Relaxed structures from a DFT study of one Bi atom on free-standing graphene with a divacancy whose 4 rim atoms are replaced by O

They can include metastable forms and reference structures, such as a clean host or a free molecule. Learned potentials proposed many of the starting structures, and made any amorphous part.

A slab (BiC66O4, net moment 1 μB), relaxed in r2SCAN+rVV10:
71
Lattice="14.7285 0 0 -7.3642 12.7552 0 0 0 14" pbc="T T F"
O 1.877 0.417 5.61
O -0.58 1.837 5.603
C 11.684 0.302 5.732
C 11.743 1.726 5.741
C 12.943 2.494 5.747
C 7.975 6.733 5.749
C 5.515 8.145 5.744
C 7.959 8.143 5.736
C -4.306 8.164 5.745
C 4.293 8.85 5.745
C 6.736 8.858 5.734
C 9.183 8.875 5.732
C -5.583 10.271 5.724
C 4.3 10.264 5.737
C 6.739 10.275 5.728
O 7.943 10.948 5.723
C -4.38 11.034 5.734
C 3.07 10.966 5.742
C 5.526 10.975 5.73
C 3.091 12.392 5.741
O 5.507 12.354 5.728
C -4.315 12.458 5.746
C 4.274 0.368 5.806
C 6.748 0.356 5.787
C 9.221 0.354 5.757
C 4.295 1.798 5.807
C 6.763 1.777 5.781
C 9.238 1.765 5.765
C 5.53 2.489 5.786
C 7.995 2.478 5.773
C 10.483 2.454 5.762
C -1.821 3.886 5.806
C 5.531 3.903 5.789
C 7.99 3.894 5.768
C 10.458 3.879 5.777
C -0.593 4.62 5.804
C 4.3 4.608 5.805
C 6.76 4.605 5.772
C 9.22 4.6 5.767
C 11.67 4.599 5.799
C -3.068 6.024 5.78
C -0.612 6.035 5.779
C 1.838 6.03 5.802
C 4.295 6.025 5.779
C 6.751 6.02 5.759
C 9.211 6.017 5.759
C -1.845 6.746 5.77
C 0.612 6.742 5.783
C 3.067 6.734 5.778
C 5.524 6.727 5.758
C 10.432 6.738 5.76
C 3.061 8.149 5.757
C -1.854 8.164 5.76
C 0.606 8.159 5.765
C -3.094 8.884 5.751
C -0.625 8.868 5.759
C 1.835 8.858 5.757
C -3.119 10.307 5.752
C -0.63 10.286 5.762
C 1.841 10.275 5.751
C -1.873 10.998 5.771
C 0.603 10.987 5.761
C -1.855 12.408 5.799
C 0.616 12.405 5.768
C 3.082 2.496 5.883
C 0.618 3.919 5.882
C 3.074 3.903 5.858
C 1.84 4.616 5.857
C 1.854 1.742 6.034
C 0.577 2.478 6.035
Bi 1.074 1.875 8.397

A slab (BiC66O4, net moment 1 μB), relaxed in r2SCAN+rVV10:
71
Lattice="14.7285 0 0 -7.3642 12.7552 0 0 0 14" pbc="T T F"
C 11.712 0.298 5.176
O 1.885 0.407 5.188
C 4.3 0.368 5.186
C 6.775 0.355 5.179
C 9.247 0.351 5.167
C 11.774 1.723 5.176
O -0.549 1.812 5.186
C 1.867 1.785 5.19
C 4.323 1.794 5.188
C 6.789 1.773 5.18
C 9.266 1.762 5.167
C 0.654 2.486 5.19
C 3.092 2.495 5.19
C 5.552 2.484 5.186
C 8.022 2.475 5.175
C 10.512 2.451 5.172
C 12.976 2.489 5.184
C -1.791 3.884 5.188
C 0.656 3.902 5.192
C 3.098 3.908 5.193
C 5.556 3.902 5.189
C 8.018 3.891 5.182
C 10.486 3.875 5.18
C -0.567 4.617 5.192
C 1.876 4.613 5.194
C 4.331 4.609 5.192
C 6.786 4.602 5.188
C 9.247 4.596 5.184
C 11.699 4.596 5.187
C -3.039 6.021 5.19
C -0.584 6.026 5.194
C 1.867 6.032 5.195
C 4.324 6.024 5.194
C 6.778 6.017 5.191
C 9.238 6.015 5.188
C -1.818 6.742 5.192
C 0.642 6.739 5.195
C 3.095 6.733 5.195
C 5.553 6.725 5.194
C 8.003 6.731 5.191
C 10.459 6.736 5.19
C 3.089 8.148 5.194
C 5.543 8.143 5.193
C 7.987 8.14 5.191
C -4.279 8.161 5.191
C -1.827 8.161 5.192
C 0.634 8.155 5.193
C 4.322 8.849 5.193
C -3.066 8.882 5.191
C -0.598 8.866 5.191
C 1.863 8.855 5.192
C 6.764 8.855 5.192
C 9.21 8.873 5.19
C -5.556 10.268 5.189
C -3.093 10.306 5.189
C -0.603 10.282 5.187
C 1.868 10.273 5.186
C 4.327 10.262 5.188
C 6.766 10.271 5.189
O 7.969 10.945 5.188
C -4.355 11.034 5.189
C -1.846 10.995 5.187
C 0.63 10.984 5.183
C 3.097 10.963 5.182
C 5.553 10.972 5.187
C -1.828 12.406 5.185
C 0.645 12.402 5.175
C 3.12 12.389 5.172
O 5.535 12.35 5.182
C -4.292 12.458 5.188
Bi 9.929 1.087 8.833

A slab (BiC66O4), relaxed in r2SCAN+rVV10:
71
Lattice="14.7285 0 0 -7.3642 12.7552 0 0 0 14" pbc="T T F"
O 5.086 12.57 5.224
C 11.637 0.351 5.967
O -0.61 1.822 6.34
C 11.707 1.789 6.273
C 12.914 2.51 6.324
C 10.461 2.484 6.404
C -1.829 3.911 6.434
C 9.223 0.348 6.547
C 1.816 1.775 6.546
C 9.224 1.77 6.46
C 0.596 2.483 6.459
C 7.989 2.471 6.504
C 0.615 3.899 6.494
C 5.514 3.896 6.543
C 7.98 3.891 6.501
C 10.443 3.897 6.456
C -0.609 4.628 6.493
C 1.836 4.613 6.545
C 6.746 4.597 6.528
C 9.207 4.601 6.498
C 11.663 4.612 6.466
C -3.068 6.033 6.536
C 9.207 6.016 6.546
C 3.084 12.39 6.508
O 1.842 0.398 6.611
C 6.739 0.356 6.632
C 4.278 1.785 6.595
C 6.748 1.768 6.568
C 3.041 2.49 6.567
C 5.51 2.478 6.566
C 3.055 3.902 6.552
C 4.29 4.604 6.555
C -0.614 6.036 6.561
C 1.835 6.034 6.586
C 4.289 6.018 6.581
C 6.743 6.009 6.562
C 0.613 6.748 6.61
C 3.064 6.739 6.608
C 5.517 6.717 6.603
C 7.974 6.716 6.585
C 10.428 6.738 6.572
C -1.85 6.75 6.583
C 0.615 12.405 6.645
C 4.261 0.365 6.65
C 5.517 8.129 6.696
C 7.969 8.117 6.677
C -4.305 8.156 6.651
C -1.855 8.169 6.65
C 0.613 8.163 6.674
C 3.067 8.153 6.672
C 6.748 8.816 6.744
C -3.094 8.883 6.681
C -0.625 8.874 6.681
C 1.843 8.866 6.716
C 4.302 8.856 6.746
C 9.187 8.85 6.729
C -3.123 10.305 6.719
C -0.63 10.286 6.693
C 1.858 10.287 6.731
C -1.877 10.996 6.697
C 0.613 10.992 6.688
C 3.098 10.992 6.737
C -1.865 12.407 6.672
C -4.339 12.451 6.688
C -4.391 11.027 6.767
C -5.583 10.244 6.856
C 4.337 10.262 6.926
C 6.747 10.194 7.015
O 7.956 10.871 7.086
C 5.576 10.885 7.28
Bi 5.698 12.559 8.776

A slab (BiC66O4, net moment 1 μB), relaxed in r2SCAN+rVV10:
71
Lattice="14.7285 0 0 -7.3642 12.7552 0 0 0 14" pbc="T T F"
O 5.45 12.565 5.923
C 11.68 1.814 6.14
C 12.9 2.549 6.131
C 11.66 0.385 6.166
O -0.606 1.863 6.164
C 10.442 2.506 6.229
C -1.834 3.933 6.202
C 10.435 3.914 6.238
C 11.656 4.63 6.239
C 9.219 1.773 6.329
C 0.612 2.508 6.283
C 7.978 2.472 6.341
C 0.619 3.923 6.303
C 7.975 3.89 6.313
C -0.601 4.646 6.279
C 9.2 4.609 6.292
C -3.068 6.045 6.327
C 1.812 1.782 6.386
C 4.274 1.783 6.433
C 6.746 1.769 6.412
C 3.043 2.488 6.402
C 5.505 2.474 6.399
C 3.054 3.901 6.385
C 5.512 3.889 6.375
C 1.841 4.623 6.372
C 4.288 4.597 6.398
C 6.743 4.59 6.355
C 1.839 6.041 6.436
C 6.743 6 6.42
C 9.207 6.015 6.355
C -0.608 6.05 6.369
C 7.976 6.703 6.438
C 10.431 6.741 6.383
C -1.844 6.762 6.391
O 1.828 0.395 6.462
C 4.256 0.359 6.507
C 6.745 0.356 6.498
C 9.23 0.359 6.461
C 4.286 6.009 6.461
C 3.069 6.734 6.502
C 5.516 6.7 6.51
C 0.619 6.757 6.456
C -4.296 8.153 6.498
C -1.845 8.175 6.49
C -3.087 8.883 6.535
C -0.613 8.879 6.547
C -1.862 12.406 6.54
C 0.625 12.413 6.539
C 3.116 12.409 6.5
C 3.073 8.146 6.625
C 7.977 8.093 6.591
C 0.62 8.172 6.551
C 9.196 8.837 6.631
C 1.854 8.869 6.643
C -3.116 10.305 6.595
C -0.612 10.292 6.574
C -1.867 10.997 6.572
C 0.63 10.995 6.594
C -4.338 12.444 6.56
C 5.516 8.097 6.689
C 1.882 10.292 6.675
C -4.388 11.022 6.664
C 4.304 8.83 6.783
C 6.758 8.76 6.751
C -5.569 10.218 6.795
C 3.133 10.986 6.765
C 4.337 10.229 7.035
C 6.763 10.102 7.122
O 7.962 10.814 7.102
C 5.604 10.755 7.469
Bi 13.456 0.044 8.077

A slab (BiC66O4, net moment 1 μB), relaxed in r2SCAN+rVV10:
71
Lattice="14.7285 0 0 -7.3642 12.7552 0 0 0 14" pbc="T T F"
O 12.115 0.266 5.821
Bi 6.665 12.135 5.863
C 11.488 0.52 6.948
C 5.688 10.873 7.432
C 3.125 10.991 7.434
C 3.064 12.434 7.39
C 11.674 1.808 7.549
C 4.374 10.271 7.521
O -0.618 1.813 7.619
C 1.89 10.286 7.622
C 9.22 0.357 7.738
C 12.903 2.516 7.661
C 1.873 8.866 7.737
C 0.637 10.983 7.717
O 1.855 0.377 7.803
C 1.824 1.765 7.817
C 0.611 2.47 7.758
C 0.626 3.89 7.828
C 0.639 8.158 7.805
C 3.094 8.153 7.819
C -0.595 8.861 7.815
C 4.329 8.864 7.798
C 6.778 10.153 7.85
C -0.596 10.275 7.79
O 7.99 10.84 7.782
C -1.845 10.981 7.842
C -4.308 12.428 7.836
C 0.627 12.398 7.798
C 4.277 0.348 7.876
C 6.754 0.345 7.892
C 4.287 1.774 7.933
C 9.22 1.769 7.88
C 3.054 2.475 7.906
C 10.453 2.483 7.873
C -1.822 3.894 7.85
C 3.067 3.89 7.939
C -0.59 4.614 7.861
C 1.85 4.603 7.892
C -0.592 6.024 7.887
C 1.855 6.027 7.892
C -1.825 6.736 7.93
C 0.636 6.741 7.859
C 3.085 6.734 7.92
C -1.824 8.152 7.897
C -3.063 8.863 7.937
C -5.528 10.208 7.912
C -3.087 10.285 7.882
C -4.35 11.003 7.866
C -1.845 12.391 7.868
C 6.754 1.76 7.98
C 5.516 2.466 8.007
C 7.986 2.465 8.011
C 10.454 3.887 8.029
C 4.299 4.592 8.02
C 11.673 4.599 7.97
C -3.047 6.015 8.009
C 4.3 6.009 8.014
C -4.27 8.133 8.044
C 5.529 8.122 8.008
C 5.522 3.884 8.068
C 7.987 3.88 8.116
C 6.755 4.585 8.138
C 9.22 4.587 8.131
C 5.527 6.709 8.085
C 10.454 6.717 8.09
C 7.997 8.095 8.146
C 6.775 8.783 8.086
C 9.222 8.827 8.055
C 6.755 5.999 8.163
C 9.228 5.996 8.156
C 7.995 6.695 8.179

A slab (BiC66O4, net moment 1 μB), relaxed in r2SCAN+rVV10:
71
Lattice="14.7285 0 0 -7.3642 12.7552 0 0 0 14" pbc="T T F"
Bi 0.009 0.008 5.383
C 9.221 0.349 8.59
C 11.684 0.297 8.596
O 1.858 0.405 8.617
C 4.273 0.366 8.6
C 6.748 0.353 8.593
C 11.747 1.72 8.59
O -0.576 1.81 8.611
C 1.84 1.784 8.605
C 4.296 1.792 8.599
C 6.762 1.771 8.591
C 9.239 1.76 8.585
C 10.485 2.449 8.583
C 0.627 2.484 8.602
C 3.066 2.494 8.6
C 5.525 2.482 8.593
C 7.995 2.473 8.585
C 12.948 2.487 8.594
C -1.818 3.882 8.585
C 0.629 3.9 8.595
C 3.071 3.906 8.595
C 5.529 3.9 8.589
C 7.991 3.889 8.58
C 10.459 3.873 8.576
C -0.594 4.615 8.588
C 1.849 4.612 8.594
C 4.304 4.607 8.591
C 6.759 4.6 8.582
C 9.22 4.594 8.574
C 11.672 4.594 8.577
C -3.066 6.019 8.575
C -0.611 6.024 8.586
C 1.84 6.029 8.591
C 4.297 6.022 8.588
C 6.751 6.015 8.579
C 9.211 6.012 8.572
C -1.846 6.74 8.58
C 0.615 6.737 8.589
C 3.068 6.731 8.59
C 5.526 6.723 8.583
C 7.976 6.729 8.575
C 10.432 6.734 8.573
C 3.062 8.146 8.59
C 5.516 8.141 8.584
C 7.96 8.138 8.579
C -4.306 8.159 8.577
C -1.854 8.159 8.583
C 0.606 8.152 8.59
C 4.294 8.847 8.588
C -3.093 8.88 8.583
C -0.625 8.864 8.589
C 1.836 8.853 8.592
C 6.737 8.852 8.584
C 9.183 8.871 8.581
C -5.583 10.266 8.592
C -3.12 10.304 8.59
C -0.63 10.28 8.592
C 1.841 10.271 8.593
C 4.3 10.259 8.592
C 6.739 10.269 8.593
O 7.942 10.943 8.605
C -4.381 11.032 8.595
C -1.873 10.993 8.593
C 0.603 10.982 8.593
C 3.07 10.961 8.594
C 5.526 10.969 8.596
O 5.508 12.348 8.608
C -1.855 12.404 8.595
C 0.618 12.4 8.592
C 3.093 12.387 8.593
C -4.318 12.456 8.604

A slab (BiC66O4, net moment 1 μB), relaxed in r2SCAN+rVV10:
71
Lattice="14.7285 0 0 -7.3642 12.7552 0 0 0 14" pbc="T T F"
C 4.253 0.35 5.407
C 6.728 0.337 5.414
C 9.2 0.333 5.412
C 11.664 0.281 5.4
O 1.837 0.389 5.386
C 9.219 1.743 5.412
C 11.727 1.704 5.403
O -0.596 1.794 5.385
C 1.82 1.768 5.4
C 4.276 1.776 5.41
C 6.742 1.754 5.414
C 10.465 2.433 5.409
C 0.607 2.468 5.4
C 3.045 2.477 5.409
C 5.504 2.466 5.414
C 7.975 2.456 5.414
C 12.928 2.471 5.399
C -1.838 3.866 5.407
C 0.609 3.884 5.409
C 3.051 3.89 5.415
C 5.509 3.884 5.417
C 7.97 3.873 5.415
C 10.439 3.857 5.412
C -0.614 4.599 5.41
C 1.829 4.595 5.415
C 4.284 4.591 5.418
C 6.739 4.584 5.417
C 9.2 4.578 5.414
C 11.651 4.578 5.411
C -3.087 6.003 5.413
C -0.631 6.008 5.414
C 1.82 6.013 5.418
C 4.277 6.006 5.419
C 6.731 5.999 5.417
C 9.191 5.996 5.414
C -1.866 6.724 5.414
C 0.595 6.721 5.417
C 3.048 6.715 5.42
C 5.505 6.707 5.418
C 7.956 6.712 5.414
C 10.412 6.718 5.414
C -4.326 8.143 5.412
C -1.874 8.143 5.415
C 0.586 8.136 5.417
C 3.042 8.13 5.419
C 5.496 8.125 5.416
C 7.94 8.122 5.411
C -0.645 8.847 5.416
C 1.816 8.837 5.418
C 4.274 8.83 5.416
C 6.717 8.836 5.41
C -3.114 8.864 5.412
C 9.163 8.854 5.408
C -5.603 10.25 5.401
C 4.28 10.243 5.41
C -3.14 10.288 5.41
C -0.65 10.264 5.415
C 1.821 10.255 5.415
C 6.718 10.252 5.402
C 3.05 10.945 5.411
O 7.921 10.927 5.388
C -4.402 11.016 5.403
C -1.893 10.977 5.412
C 0.583 10.966 5.415
C 5.505 10.953 5.401
O 5.488 12.332 5.387
C -4.339 12.44 5.4
C -1.875 12.388 5.412
C 0.598 12.384 5.414
C 3.072 12.371 5.408
Bi 7.332 12.748 8.614

A slab (BiC66O4, net moment 1 μB), relaxed in r2SCAN+rVV10:
71
Lattice="14.7285 0 0 -7.3642 12.7552 0 0 0 14" pbc="T T F"
Bi 4.956 9.501 5.168
C 11.702 0.32 8.811
O 1.875 0.428 8.802
C 4.29 0.39 8.802
C 6.765 0.377 8.804
C 9.238 0.373 8.808
C 11.765 1.744 8.806
O -0.558 1.834 8.803
C 1.857 1.807 8.802
C 4.313 1.815 8.802
C 6.78 1.794 8.802
C 9.256 1.783 8.804
C 0.644 2.507 8.803
C 3.083 2.517 8.802
C 5.542 2.506 8.802
C 8.013 2.496 8.802
C 10.503 2.473 8.803
C 12.967 2.51 8.804
C -1.8 3.906 8.803
C 0.646 3.924 8.804
C 3.089 3.93 8.804
C 5.547 3.924 8.804
C 8.008 3.913 8.802
C 10.477 3.897 8.802
C -0.576 4.639 8.804
C 1.867 4.635 8.805
C 4.321 4.631 8.806
C 6.777 4.624 8.804
C 9.237 4.617 8.802
C 11.689 4.618 8.803
C -3.049 6.043 8.803
C -0.593 6.048 8.805
C 4.315 6.046 8.813
C 6.768 6.039 8.809
C 9.229 6.036 8.804
C 1.858 6.053 8.809
C 5.543 6.747 8.817
C -1.828 6.764 8.804
C 0.633 6.761 8.809
C 3.086 6.755 8.815
C 7.994 6.752 8.808
C 10.449 6.758 8.803
C -4.289 8.183 8.804
C -1.837 8.183 8.805
C 0.624 8.176 8.811
C 3.079 8.17 8.824
C 5.534 8.165 8.826
C 7.977 8.162 8.811
C -3.076 8.904 8.804
C -0.608 8.887 8.808
C 1.854 8.877 8.818
C 4.312 8.87 8.832
C 6.755 8.876 8.821
C 9.201 8.895 8.807
C -5.566 10.29 8.806
C -3.102 10.328 8.804
C -0.612 10.304 8.808
C 1.859 10.295 8.817
C 4.317 10.284 8.831
C 6.757 10.293 8.819
C -1.856 11.017 8.805
C 0.621 11.006 8.81
C 3.087 10.985 8.823
C 5.543 10.994 8.824
O 7.959 10.967 8.81
C -4.364 11.056 8.804
C -1.838 12.428 8.804
C 0.635 12.424 8.807
C 3.11 12.411 8.814
O 5.526 12.371 8.817
C -4.301 12.48 8.803
